Relaxed structures from a DFT study of interstitial O in amorphous In-Zn oxide (In:Zn = 1:5)

They can include metastable forms and reference structures, such as a clean host or a free molecule. Learned potentials proposed many of the starting structures, and made any amorphous part.

A periodic cell (In12O79Zn60), relaxed in r2SCAN:
151
Lattice="12.2385 0 0 0 12.2385 0 0 0 12.2385" pbc="T T T"
O 11.327 2.989 0.024
Zn 6.126 6.496 0.042
O 9.332 10.102 0.042
Zn 10.106 4.651 0.138
O 2.093 1.741 0.225
Zn 0.919 6.786 0.373
O 12.051 8.845 0.362
Zn 1.179 0.101 0.695
Zn 6.33 0.21 0.657
Zn 4.148 2.053 0.704
Zn 0.866 3.202 0.675
O 1.845 4.932 0.716
In 10.08 1.513 0.896
O 6.426 2.102 0.876
O 11.453 12.111 1.091
O 8.904 3.519 1.42
O 4.487 0.217 1.463
Zn 3.731 10.649 1.548
Zn 1.073 9.424 1.736
O 6.795 10.737 1.7
Zn 10.837 8.212 1.825
O 10.921 5.298 1.854
O 11.786 6.498 1.863
O 1.963 7.65 1.881
O 8.922 8.178 1.945
Zn 8.68 10.192 1.868
O 6.027 6.263 2.048
In 4.018 7.195 1.987
O 1.94 11.089 2.192
O 4.257 3.129 2.408
Zn 7.467 2.153 2.528
Zn 2.654 4.22 2.455
O 1.012 3.155 2.691
Zn 5.61 4.447 2.654
O 9.102 1.101 2.753
O 4.403 9.084 2.776
Zn 7.58 7.168 2.9
Zn 11.157 11.36 2.893
Zn 9.018 4.603 2.95
O 11.764 9.496 3.017
Zn 4.475 1.168 3.191
Zn 11.829 4.248 3.284
O 3.469 5.73 3.512
Zn 1.463 6.701 3.528
In 6.042 10.339 3.618
O 9.315 10.68 3.664
O 6.38 0.918 3.793
O 7.085 3.803 3.756
Zn 1.037 1.714 3.977
O 11.676 0.62 4.085
O 8.74 6.128 4.138
Zn 10.192 1.943 4.213
O 7.07 8.572 4.162
Zn 2.258 11.444 4.198
O 2.885 1.028 4.263
O 10.238 3.812 4.319
Zn 8.213 12.226 4.378
O 0.225 5.632 4.553
Zn 3.558 9.072 4.633
Zn 0.202 9.041 4.742
O 4.274 10.902 4.673
O 1.915 8.089 4.884
Zn 6.296 2.335 5.06
Zn 10.573 6.037 5.091
In 9.104 9.114 5.073
Zn 4.387 5.109 5.254
O 0.788 10.797 5.362
O 10.908 7.984 5.494
O 7.036 11.052 5.504
In 7.842 4.811 5.611
O 9.447 0.861 5.695
O 1.199 2.588 5.71
O 4.711 3.232 5.667
Zn 3.097 2.268 5.826
Zn 6.262 7.833 5.801
Zn 1.037 4.513 5.896
In 11.212 11.937 6.009
O 6.07 5.904 6.098
O 4.332 8.202 6.281
Zn 5.222 11.614 6.253
O 7.494 2.935 6.533
O 2.839 5.209 6.467
Zn 2.564 7.122 6.482
O 9.519 5.488 6.739
O 7.913 8.428 6.72
O 9.915 10.404 6.741
Zn 11.838 7.963 7.224
O 5.21 0.973 7.349
Zn 8.741 1.566 7.337
Zn 1.296 10.84 7.287
O 3.17 11.006 7.296
O 0.097 4.164 7.549
In 7.853 10.539 7.486
O 0.172 0.268 7.633
Zn 0.644 2.218 7.682
Zn 5.869 2.818 7.66
Zn 8.971 7.124 7.74
O 1.236 7.103 7.881
Zn 3.378 0.505 8.031
Zn 10.398 4.275 7.953
O 2.694 2.293 8.061
Zn 3.297 4.203 8.075
In 4.219 9.327 8.084
O 5.817 10.643 8.11
Zn 5.837 6.162 8.169
O 0.207 9.602 8.226
O 5.149 4.421 8.538
O 8.055 0.136 8.613
O 9.913 2.504 8.587
O 10.53 7.74 8.689
Zn 10.482 9.767 8.713
O 7.612 6.49 8.966
In 0.76 5.441 9.113
O 5.199 7.783 9.197
In 5.916 0.214 9.359
O 8.402 9.629 9.361
Zn 1.141 8.484 9.508
O 6.548 2.231 9.578
Zn 0.007 0.047 9.685
Zn 7.068 8.283 9.71
O 2.894 9.233 9.722
O 0.457 1.957 9.776
O 2.405 4.468 9.832
O 11.086 4.944 9.785
Zn 8.475 2.105 9.931
O 3.76 0.338 9.993
O 10.754 11.135 10.087
Zn 11.085 2.991 10.272
Zn 5.565 3.727 10.331
In 2.485 2.166 10.363
Zn 8.264 5.43 10.368
Zn 10.889 6.87 10.397
In 8.702 11.339 10.647
O 0.643 6.99 10.673
Zn 2.945 10.946 10.803
O 8.973 3.75 10.919
Zn 4.032 8.149 10.882
O 1.104 11.402 11.175
O 6.58 11.505 11.168
O 4.072 3.201 11.392
O 6.616 4.909 11.44
O 8.928 0.994 11.508
Zn 3.2 4.99 11.565
O 9.476 6.495 11.623
O 6.859 8.2 11.712
Zn 11.418 10.514 11.872
O 4.114 6.673 12.117
O 4.118 9.828 12.055
Zn 7.537 3.349 12.226
Zn 8.8 8.201 12.185
Zn 6.066 9.894 12.206

A periodic cell (In12O79Zn60), relaxed in HSE06:
151
Lattice="12.2385 0 0 0 12.2385 0 0 0 12.2385" pbc="T T T"
O 11.323 2.978 0.023
Zn 6.11 6.486 0.042
O 9.31 10.105 0.044
Zn 10.1 4.643 0.138
O 2.085 1.742 0.21
Zn 0.918 6.778 0.382
O 12.038 8.85 0.36
Zn 1.178 0.093 0.68
Zn 6.312 0.207 0.655
Zn 4.134 2.054 0.696
Zn 0.86 3.196 0.684
O 1.845 4.925 0.717
In 10.078 1.508 0.877
O 6.435 2.095 0.874
O 11.45 12.118 1.089
O 8.905 3.516 1.413
O 4.479 0.219 1.461
Zn 3.739 10.642 1.554
Zn 1.063 9.411 1.736
O 6.772 10.729 1.718
O 10.942 5.304 1.841
O 11.761 6.488 1.845
Zn 10.831 8.215 1.823
O 1.965 7.643 1.887
O 8.913 8.174 1.937
Zn 8.656 10.18 1.874
O 6.019 6.266 2.046
In 4.012 7.187 1.985
O 1.943 11.075 2.182
O 4.265 3.13 2.394
Zn 7.475 2.14 2.523
Zn 2.661 4.214 2.451
Zn 5.626 4.44 2.637
O 9.118 1.098 2.73
O 1.014 3.161 2.697
O 4.406 9.06 2.784
Zn 7.581 7.168 2.911
Zn 11.156 11.37 2.892
Zn 9.03 4.57 2.963
O 11.757 9.5 3.013
Zn 4.482 1.169 3.185
Zn 11.838 4.27 3.285
O 3.468 5.733 3.509
Zn 1.493 6.705 3.552
In 6.037 10.311 3.627
O 9.308 10.675 3.666
O 6.39 0.929 3.804
O 7.093 3.805 3.752
Zn 1.041 1.73 3.99
O 11.687 0.616 4.098
O 8.737 6.108 4.131
Zn 10.193 1.927 4.202
O 7.079 8.57 4.174
Zn 2.253 11.447 4.182
O 2.888 1.024 4.263
O 10.258 3.793 4.308
Zn 8.209 12.222 4.381
O 0.222 5.646 4.559
Zn 3.569 9.056 4.644
Zn 0.193 9.051 4.736
O 4.278 10.889 4.664
O 1.909 8.101 4.899
Zn 6.301 2.361 5.054
Zn 10.564 6.059 5.084
In 9.099 9.146 5.095
Zn 4.387 5.114 5.275
O 0.781 10.803 5.357
O 10.892 8.007 5.5
O 7.035 11.036 5.502
In 7.843 4.82 5.61
O 9.45 0.856 5.69
O 1.211 2.604 5.714
O 4.708 3.237 5.661
Zn 3.103 2.261 5.824
Zn 6.271 7.838 5.816
Zn 1.036 4.524 5.907
In 11.214 11.945 6.011
O 6.084 5.908 6.1
Zn 5.225 11.608 6.249
O 4.334 8.206 6.3
O 7.497 2.954 6.528
O 2.84 5.222 6.478
Zn 2.555 7.131 6.497
O 9.514 5.491 6.732
O 7.919 8.446 6.727
O 9.908 10.428 6.742
Zn 11.824 7.968 7.239
O 5.215 0.969 7.346
Zn 8.745 1.574 7.326
Zn 1.293 10.839 7.274
O 3.17 10.999 7.306
In 7.849 10.551 7.493
O 0.168 0.268 7.625
O 0.105 4.168 7.561
Zn 0.658 2.219 7.685
Zn 5.878 2.814 7.66
Zn 8.968 7.125 7.74
Zn 10.407 4.279 7.946
O 1.218 7.095 7.887
Zn 3.401 0.495 8.05
O 2.702 2.282 8.065
Zn 3.294 4.196 8.08
In 4.228 9.337 8.089
O 5.817 10.649 8.114
Zn 5.843 6.154 8.182
O 0.207 9.603 8.226
O 5.146 4.416 8.536
O 8.049 0.14 8.604
O 9.909 2.51 8.579
O 10.517 7.754 8.697
Zn 10.481 9.78 8.711
O 7.615 6.489 8.969
In 0.757 5.444 9.119
O 5.201 7.791 9.189
In 5.928 0.216 9.357
O 8.391 9.646 9.358
Zn 1.149 8.481 9.502
O 6.55 2.222 9.575
Zn 0.005 0.042 9.683
Zn 7.07 8.282 9.703
O 2.904 9.227 9.715
O 0.464 1.954 9.777
O 2.392 4.472 9.826
O 11.091 4.95 9.779
Zn 8.481 2.101 9.925
O 3.775 0.34 10.001
O 10.746 11.137 10.094
Zn 11.09 2.998 10.266
Zn 5.563 3.714 10.327
In 2.482 2.159 10.358
Zn 8.26 5.437 10.389
Zn 10.894 6.872 10.395
O 0.645 6.988 10.675
In 8.7 11.336 10.65
Zn 2.951 10.941 10.796
O 8.974 3.746 10.913
Zn 4.048 8.153 10.882
O 1.112 11.4 11.165
O 6.584 11.51 11.165
O 4.059 3.195 11.375
O 6.61 4.9 11.439
O 8.941 0.985 11.496
Zn 3.186 4.983 11.561
O 9.479 6.5 11.62
O 6.845 8.193 11.701
Zn 11.4 10.52 11.882
O 4.105 6.673 12.122
O 4.125 9.829 12.055
Zn 7.543 3.348 12.225
Zn 8.779 8.198 12.188
Zn 6.072 9.895 12.203

A periodic cell (In12O79Zn60, charge -1, net moment 1 μB), relaxed in r2SCAN:
151
Lattice="12.2385 0 0 0 12.2385 0 0 0 12.2385" pbc="T T T"
Zn 6.119 6.42 0.021
Zn 7.591 3.491 0.088
O 9.308 10.085 0.066
O 2.043 1.662 0.39
O 11.21 3.167 0.385
Zn 10.118 5.01 0.436
Zn 0.783 6.74 0.475
O 12.009 8.721 0.477
Zn 6.319 0.161 0.639
Zn 4.124 2.069 0.702
Zn 0.901 3.282 0.663
Zn 1.185 12.217 0.73
In 10.209 1.371 0.773
O 6.546 2.076 0.812
O 1.956 5.029 0.881
O 11.464 11.956 1.097
O 8.418 4.709 1.348
O 4.51 0.268 1.492
O 11.435 6.013 1.61
Zn 3.707 10.701 1.613
O 6.752 10.696 1.699
Zn 1.019 9.355 1.838
In 3.954 7.225 1.887
Zn 10.859 7.915 1.909
Zn 8.634 10.148 1.881
O 5.963 6.314 2.04
O 1.868 7.589 2.01
O 8.943 8.153 2.003
O 1.889 11.029 2.255
O 4.36 3.147 2.388
Zn 7.368 2.064 2.534
Zn 2.743 4.212 2.536
O 9.172 1.427 2.576
Zn 5.724 4.486 2.594
O 1.027 3.307 2.745
O 4.346 9.062 2.825
Zn 11.89 4.652 2.947
Zn 7.585 7.084 2.878
Zn 11.148 11.274 2.924
Zn 8.928 4.47 3.078
O 11.665 9.377 3.084
Zn 4.473 1.197 3.211
O 3.499 5.771 3.556
In 6.004 10.303 3.618
Zn 1.659 6.68 3.738
O 9.262 10.758 3.656
O 6.411 0.877 3.825
O 7.097 3.734 3.788
O 11.682 0.612 4.037
Zn 0.968 1.834 3.961
Zn 10.265 2.001 4.12
O 10.436 3.886 4.07
O 7.077 8.556 4.139
O 2.825 1.075 4.185
O 8.702 6.124 4.236
Zn 2.219 11.486 4.217
Zn 8.167 12.21 4.503
O 0.262 5.665 4.596
Zn 3.542 9.082 4.661
O 4.231 10.94 4.667
Zn 0.186 9.027 4.799
O 1.905 8.137 5.034
In 9.102 9.082 5.018
Zn 6.278 2.327 5.081
Zn 10.577 5.987 5.076
Zn 4.385 5.112 5.257
O 0.755 10.821 5.37
O 10.873 7.955 5.496
O 6.964 11.02 5.532
O 9.466 0.944 5.62
O 4.669 3.211 5.567
Zn 3.059 2.319 5.732
In 7.817 4.816 5.691
O 1.182 2.533 5.796
Zn 6.257 7.828 5.789
Zn 1.006 4.493 5.95
In 11.213 11.979 5.996
O 6.053 5.895 6.095
O 4.339 8.222 6.286
Zn 5.145 11.607 6.286
O 7.491 2.901 6.527
O 2.845 5.182 6.475
Zn 2.59 7.101 6.599
O 9.573 5.408 6.733
O 7.925 8.4 6.691
O 9.894 10.438 6.684
Zn 11.848 7.876 7.2
Zn 8.76 1.529 7.338
Zn 1.3 10.842 7.289
O 3.164 11.075 7.345
O 5.136 0.984 7.369
In 7.82 10.48 7.478
O 0.147 0.265 7.677
Zn 5.957 2.716 7.731
O 0.199 4.145 7.674
Zn 8.98 7.073 7.692
Zn 0.605 2.212 7.823
O 1.182 7.034 7.904
Zn 10.465 4.255 8.009
Zn 3.327 0.609 8.101
In 4.218 9.335 8.095
O 5.793 10.645 8.116
Zn 3.342 4.279 8.164
Zn 5.898 6.055 8.159
O 0.218 9.574 8.179
O 2.613 2.406 8.37
O 5.231 4.305 8.493
O 8.039 0.08 8.566
O 9.857 2.514 8.556
O 10.508 7.75 8.625
Zn 10.475 9.737 8.616
O 7.681 6.388 8.943
O 5.278 7.707 9.04
In 0.881 5.38 9.3
O 8.365 9.567 9.336
In 5.887 0.162 9.391
Zn 1.116 8.441 9.477
O 6.566 2.147 9.643
O 3.005 5.611 9.657
Zn 7.097 8.162 9.727
O 2.932 9.047 9.719
Zn 12.154 12.181 9.714
O 11.06 5.005 9.758
O 0.22 1.841 9.932
O 3.718 0.227 10.034
Zn 8.512 2.117 9.962
O 10.743 10.964 10.103
Zn 5.518 3.647 10.348
Zn 10.898 6.918 10.335
Zn 8.369 5.351 10.377
Zn 3.808 7.374 10.35
In 2.336 1.953 10.523
Zn 11.091 3.183 10.537
In 8.679 11.25 10.619
O 0.601 7.021 10.732
Zn 2.947 10.755 10.849
O 1.321 3.887 10.864
O 9.078 3.682 11.038
O 1.107 11.337 11.171
O 6.567 11.436 11.173
O 3.972 3.155 11.345
O 6.615 4.889 11.298
O 9.043 0.898 11.417
Zn 3.008 4.925 11.517
O 9.477 6.584 11.541
O 6.846 8.156 11.709
Zn 11.368 10.35 11.905
O 4.118 6.583 12.101
Zn 5.923 9.793 12.145
Zn 8.758 8.195 12.235
O 4.025 9.845 12.19

A periodic cell (In12O79Zn60, charge -1, net moment 1 μB), relaxed in HSE06:
151
Lattice="12.2385 0 0 0 12.2385 0 0 0 12.2385" pbc="T T T"
Zn 6.129 6.432 0.035
Zn 8.748 8.201 0.001
Zn 7.599 3.499 0.094
O 9.278 10.099 0.075
O 2.045 1.653 0.375
O 11.192 3.15 0.394
Zn 10.112 5.021 0.449
Zn 0.802 6.694 0.471
O 12.002 8.738 0.457
Zn 6.312 0.163 0.643
Zn 4.098 2.063 0.706
Zn 0.888 3.255 0.662
Zn 1.184 12.202 0.714
In 10.201 1.365 0.768
O 6.574 2.071 0.821
O 1.937 4.981 0.802
O 11.461 11.964 1.095
O 8.424 4.705 1.358
O 4.513 0.277 1.5
O 11.441 6.01 1.613
Zn 3.719 10.706 1.622
O 6.74 10.697 1.727
Zn 1.027 9.332 1.818
In 3.966 7.23 1.899
Zn 10.87 7.917 1.892
Zn 8.616 10.133 1.901
O 1.881 7.569 1.994
O 8.949 8.149 1.996
O 5.969 6.318 2.053
O 1.891 11.016 2.239
O 4.358 3.159 2.364
Zn 7.375 2.051 2.548
Zn 2.735 4.23 2.491
O 9.181 1.421 2.564
Zn 5.734 4.483 2.589
O 1.03 3.308 2.74
O 4.353 9.049 2.838
Zn 7.597 7.089 2.891
Zn 11.165 11.276 2.929
Zn 11.891 4.645 2.957
Zn 8.925 4.464 3.09
O 11.682 9.376 3.068
Zn 4.479 1.21 3.21
O 3.498 5.769 3.544
In 6.001 10.282 3.63
Zn 1.666 6.683 3.737
O 9.273 10.748 3.668
O 6.415 0.887 3.847
O 7.102 3.737 3.789
Zn 0.974 1.85 3.97
O 11.692 0.611 4.052
Zn 10.263 1.989 4.112
O 10.438 3.873 4.066
O 2.827 1.071 4.184
O 8.7 6.111 4.242
O 7.093 8.56 4.153
Zn 2.211 11.488 4.197
Zn 8.17 12.198 4.513
O 0.256 5.675 4.596
Zn 3.55 9.071 4.677
O 4.236 10.929 4.661
Zn 0.182 9.032 4.789
O 1.903 8.138 5.032
In 9.1 9.109 5.048
Zn 6.287 2.349 5.084
Zn 10.571 6.005 5.079
Zn 4.38 5.117 5.268
O 0.747 10.825 5.364
O 4.667 3.218 5.547
O 10.864 7.979 5.503
O 6.968 11.004 5.533
O 9.47 0.939 5.619
Zn 3.065 2.319 5.717
In 7.82 4.824 5.695
O 1.194 2.553 5.797
Zn 6.266 7.831 5.803
Zn 1.009 4.508 5.957
In 11.215 11.986 6
O 6.065 5.898 6.098
O 4.341 8.226 6.303
Zn 5.149 11.595 6.283
O 7.489 2.924 6.529
O 2.85 5.191 6.488
Zn 2.573 7.105 6.603
O 9.565 5.417 6.732
O 7.93 8.415 6.702
O 9.889 10.461 6.691
Zn 11.833 7.895 7.219
Zn 8.759 1.538 7.328
Zn 1.297 10.844 7.276
O 5.146 0.98 7.353
O 3.165 11.055 7.355
In 7.816 10.486 7.488
O 0.144 0.269 7.669
Zn 5.957 2.716 7.733
O 0.208 4.157 7.681
Zn 8.979 7.077 7.704
Zn 0.625 2.222 7.822
O 1.166 7.037 7.906
Zn 10.471 4.254 7.999
Zn 3.357 0.589 8.106
In 4.226 9.332 8.106
O 5.791 10.644 8.12
Zn 3.329 4.274 8.184
Zn 5.904 6.044 8.166
O 0.218 9.586 8.189
O 2.622 2.382 8.381
O 9.85 2.52 8.542
O 5.22 4.301 8.498
O 8.033 0.08 8.556
O 10.494 7.779 8.636
Zn 10.475 9.761 8.625
O 7.678 6.391 8.95
O 5.266 7.698 9.039
In 0.863 5.391 9.304
O 8.35 9.586 9.34
In 5.908 0.161 9.385
Zn 1.119 8.438 9.475
O 6.576 2.137 9.63
O 11.044 5.028 9.739
O 2.957 5.574 9.69
Zn 7.088 8.164 9.723
O 2.938 9.036 9.713
Zn 12.165 12.172 9.704
O 0.224 1.866 9.915
O 3.76 0.224 10.029
Zn 8.527 2.116 9.958
O 10.737 10.975 10.122
Zn 5.535 3.626 10.342
Zn 10.891 6.927 10.335
Zn 3.79 7.347 10.342
Zn 8.359 5.363 10.401
In 2.351 1.897 10.519
Zn 11.082 3.215 10.548
In 8.674 11.254 10.623
O 0.593 7.016 10.731
O 1.173 3.76 10.798
Zn 2.97 10.749 10.838
O 9.07 3.684 11.032
O 1.158 11.401 11.13
O 6.575 11.449 11.173
O 3.966 3.12 11.318
O 6.597 4.886 11.312
O 9.061 0.893 11.407
O 9.476 6.592 11.547
Zn 3.144 4.909 11.552
O 6.849 8.165 11.702
Zn 11.313 10.36 11.932
O 4.145 6.63 12.122
Zn 5.93 9.802 12.142
O 4.038 9.87 12.195

A periodic cell (In12O79Zn60, charge -2), relaxed in r2SCAN:
151
Lattice="12.2385 0 0 0 12.2385 0 0 0 12.2385" pbc="T T T"
Zn 6.113 6.436 0.021
Zn 7.585 3.518 0.111
O 9.303 10.099 0.068
O 2.03 1.669 0.377
O 11.253 3.176 0.434
Zn 10.103 4.998 0.416
Zn 0.812 6.717 0.494
O 11.992 8.708 0.484
Zn 6.306 0.17 0.641
In 10.229 1.387 0.741
Zn 4.073 2.057 0.693
Zn 0.97 3.364 0.672
Zn 1.176 12.223 0.705
O 6.562 2.081 0.817
O 2.019 5.09 0.958
O 11.459 11.956 1.086
O 8.391 4.776 1.363
O 4.504 0.279 1.505
O 11.426 5.997 1.608
Zn 3.696 10.708 1.613
O 6.741 10.701 1.704
Zn 0.996 9.37 1.833
In 3.929 7.212 1.886
Zn 10.852 7.895 1.903
Zn 8.623 10.154 1.878
O 5.951 6.309 2.044
O 1.854 7.623 2.043
O 8.938 8.159 2.009
O 1.879 11.039 2.248
O 4.364 3.144 2.377
O 9.187 1.446 2.542
Zn 7.375 2.047 2.541
Zn 2.759 4.227 2.582
Zn 5.739 4.474 2.573
O 1.045 3.301 2.764
O 4.335 9.059 2.822
Zn 11.899 4.636 2.938
Zn 7.586 7.063 2.86
Zn 11.132 11.274 2.906
Zn 8.937 4.467 3.071
O 11.638 9.377 3.083
Zn 4.46 1.222 3.218
O 3.505 5.797 3.591
In 5.989 10.287 3.616
Zn 1.653 6.675 3.747
O 9.244 10.756 3.656
O 6.409 0.873 3.829
O 7.103 3.727 3.783
O 11.674 0.604 4.023
Zn 0.964 1.826 3.967
Zn 10.255 1.99 4.105
O 10.434 3.877 4.066
O 7.07 8.54 4.131
O 2.823 1.074 4.21
O 8.704 6.124 4.24
Zn 2.219 11.485 4.206
Zn 8.139 12.191 4.516
O 0.26 5.651 4.6
Zn 3.528 9.069 4.655
O 4.218 10.929 4.668
Zn 0.182 9.016 4.786
In 9.099 9.056 4.999
Zn 6.256 2.331 5.077
Zn 10.58 5.97 5.08
O 1.896 8.129 5.051
Zn 4.388 5.111 5.264
O 0.754 10.807 5.343
O 4.638 3.203 5.528
O 10.874 7.941 5.492
O 6.933 11.002 5.533
O 9.448 0.93 5.597
In 7.824 4.806 5.689
Zn 3.029 2.322 5.775
O 1.148 2.53 5.8
Zn 6.252 7.813 5.783
Zn 0.995 4.489 5.973
In 11.197 11.96 5.966
O 6.059 5.883 6.103
O 4.339 8.218 6.282
Zn 5.121 11.608 6.292
O 7.482 2.891 6.506
O 2.843 5.176 6.475
Zn 2.59 7.092 6.611
O 9.577 5.396 6.736
O 7.923 8.381 6.682
O 9.878 10.419 6.662
Zn 11.854 7.861 7.195
Zn 8.74 1.502 7.324
Zn 1.298 10.847 7.261
O 3.164 11.085 7.345
O 5.143 0.988 7.378
In 7.802 10.455 7.47
O 0.127 0.238 7.624
O 0.206 4.143 7.702
Zn 8.979 7.057 7.691
Zn 0.569 2.188 7.827
Zn 5.998 2.702 7.757
O 1.181 7.031 7.912
Zn 10.473 4.251 8.041
Zn 3.328 0.615 8.123
In 4.215 9.333 8.092
O 5.782 10.648 8.124
Zn 3.353 4.293 8.172
Zn 5.899 6.044 8.172
O 0.222 9.572 8.162
O 2.611 2.418 8.329
O 8.032 0.052 8.541
O 9.822 2.517 8.497
O 5.247 4.288 8.492
O 10.508 7.741 8.616
Zn 10.467 9.722 8.584
O 7.686 6.375 8.949
O 5.289 7.709 9.029
In 0.916 5.382 9.336
O 8.355 9.556 9.33
In 5.897 0.175 9.398
Zn 1.118 8.453 9.476
O 3.039 5.63 9.638
O 6.623 2.15 9.655
Zn 7.097 8.151 9.732
O 2.937 9.056 9.713
Zn 12.14 12.119 9.692
O 11.055 5.018 9.768
O 0.214 1.738 9.884
O 3.714 0.249 10.042
Zn 8.609 2.176 9.984
O 10.73 10.915 10.089
Zn 10.915 6.929 10.339
Zn 3.801 7.366 10.334
Zn 5.534 3.63 10.354
Zn 8.384 5.348 10.387
In 2.271 2.032 10.5
Zn 11.402 3.265 10.621
In 8.679 11.25 10.604
O 0.611 7.044 10.744
Zn 2.945 10.776 10.84
O 1.248 3.916 10.879
O 9.104 3.713 11.111
O 1.085 11.266 11.19
O 6.573 11.446 11.177
O 3.973 3.143 11.331
O 6.608 4.9 11.299
O 9.062 0.893 11.396
Zn 3.039 4.915 11.536
O 9.483 6.606 11.536
O 6.857 8.17 11.711
Zn 11.379 10.338 11.897
O 4.14 6.656 12.102
Zn 5.921 9.797 12.14
Zn 8.767 8.21 12.234
O 4.031 9.889 12.183

A periodic cell (In12O79Zn60, charge -2), relaxed in HSE06:
151
Lattice="12.2385 0 0 0 12.2385 0 0 0 12.2385" pbc="T T T"
Zn 6.097 6.439 0.025
Zn 7.591 3.519 0.11
O 9.286 10.104 0.071
O 2.023 1.665 0.354
O 11.252 3.159 0.413
Zn 10.099 4.995 0.412
Zn 0.808 6.707 0.497
O 11.982 8.71 0.475
Zn 6.295 0.173 0.645
In 10.229 1.386 0.731
Zn 4.044 2.053 0.69
Zn 0.965 3.357 0.666
Zn 1.173 12.214 0.689
O 6.59 2.074 0.83
O 2.016 5.078 0.947
O 11.456 11.966 1.086
O 8.402 4.76 1.368
O 4.499 0.284 1.505
O 11.425 5.991 1.608
Zn 3.705 10.705 1.616
O 6.728 10.7 1.728
Zn 0.995 9.356 1.823
In 3.927 7.2 1.892
Zn 10.85 7.894 1.893
Zn 8.607 10.137 1.888
O 5.947 6.305 2.047
O 1.86 7.614 2.038
O 8.932 8.15 1.997
O 1.882 11.028 2.233
O 4.367 3.144 2.362
O 9.204 1.45 2.525
Zn 7.389 2.034 2.555
Zn 2.763 4.227 2.57
Zn 5.757 4.46 2.558
O 1.048 3.301 2.759
O 4.343 9.034 2.827
Zn 11.9 4.633 2.95
Zn 7.587 7.064 2.872
Zn 11.139 11.279 2.908
Zn 8.935 4.463 3.082
O 11.643 9.378 3.071
Zn 4.467 1.229 3.214
O 3.501 5.796 3.586
In 5.984 10.26 3.624
O 9.245 10.746 3.664
O 6.415 0.883 3.849
O 7.11 3.728 3.785
Zn 1.657 6.678 3.752
O 11.681 0.604 4.037
Zn 0.971 1.837 3.975
Zn 10.253 1.981 4.099
O 10.438 3.868 4.064
O 7.083 8.541 4.145
O 2.827 1.067 4.21
O 8.696 6.109 4.246
Zn 2.214 11.485 4.187
Zn 8.135 12.177 4.53
O 0.251 5.66 4.604
Zn 3.535 9.052 4.661
O 4.221 10.913 4.657
Zn 0.172 9.021 4.777
In 9.093 9.085 5.029
Zn 6.261 2.353 5.081
Zn 10.57 5.983 5.083
O 1.889 8.133 5.052
Zn 4.387 5.117 5.273
O 0.745 10.811 5.333
O 4.633 3.21 5.508
O 10.859 7.961 5.497
O 6.93 10.983 5.536
O 9.449 0.924 5.596
In 7.825 4.812 5.694
Zn 3.036 2.314 5.767
O 1.159 2.545 5.799
Zn 6.26 7.817 5.798
Zn 0.997 4.498 5.98
In 11.197 11.966 5.967
O 6.07 5.887 6.106
O 4.338 8.223 6.297
Zn 5.118 11.598 6.289
O 7.479 2.91 6.511
O 2.845 5.187 6.478
Zn 2.574 7.097 6.614
O 9.569 5.401 6.738
O 7.925 8.399 6.694
O 9.869 10.441 6.665
Zn 11.839 7.872 7.21
Zn 1.295 10.846 7.243
Zn 8.741 1.511 7.317
O 3.164 11.072 7.349
O 5.146 0.985 7.367
In 7.796 10.468 7.481
O 0.125 0.236 7.609
O 0.216 4.147 7.71
Zn 8.977 7.061 7.699
Zn 0.588 2.188 7.824
Zn 6.001 2.697 7.766
O 1.166 7.029 7.912
Zn 10.482 4.251 8.039
Zn 3.352 0.599 8.141
In 4.223 9.337 8.097
O 5.78 10.652 8.132
Zn 3.352 4.291 8.172
Zn 5.904 6.039 8.18
O 0.221 9.577 8.162
O 2.623 2.406 8.327
O 8.023 0.057 8.536
O 9.82 2.521 8.489
O 5.244 4.285 8.494
O 10.497 7.759 8.625
Zn 10.465 9.737 8.588
O 7.684 6.381 8.955
O 5.284 7.711 9.024
In 0.911 5.389 9.338
O 8.342 9.576 9.332
In 5.908 0.173 9.399
Zn 1.124 8.451 9.468
O 3.026 5.631 9.633
O 6.621 2.141 9.653
Zn 7.092 8.156 9.726
O 2.943 9.055 9.702
Zn 12.146 12.112 9.69
O 11.063 5.018 9.765
O 0.235 1.73 9.871
O 3.735 0.25 10.047
Zn 8.616 2.175 9.981
O 10.723 10.922 10.095
Zn 10.917 6.924 10.336
Zn 3.8 7.362 10.331
Zn 5.534 3.623 10.354
Zn 8.369 5.362 10.411
In 2.273 2.042 10.489
Zn 11.423 3.262 10.609
In 8.68 11.252 10.612
O 0.613 7.042 10.74
Zn 2.952 10.775 10.835
O 1.248 3.913 10.862
O 9.094 3.715 11.101
O 1.091 11.262 11.181
O 6.582 11.456 11.178
O 3.967 3.137 11.322
O 6.595 4.898 11.309
O 9.085 0.888 11.385
Zn 3.032 4.91 11.527
O 9.486 6.612 11.535
O 6.848 8.169 11.704
Zn 11.36 10.345 11.906
O 4.129 6.663 12.112
Zn 5.927 9.805 12.139
Zn 8.752 8.21 12.232
O 4.04 9.901 12.182
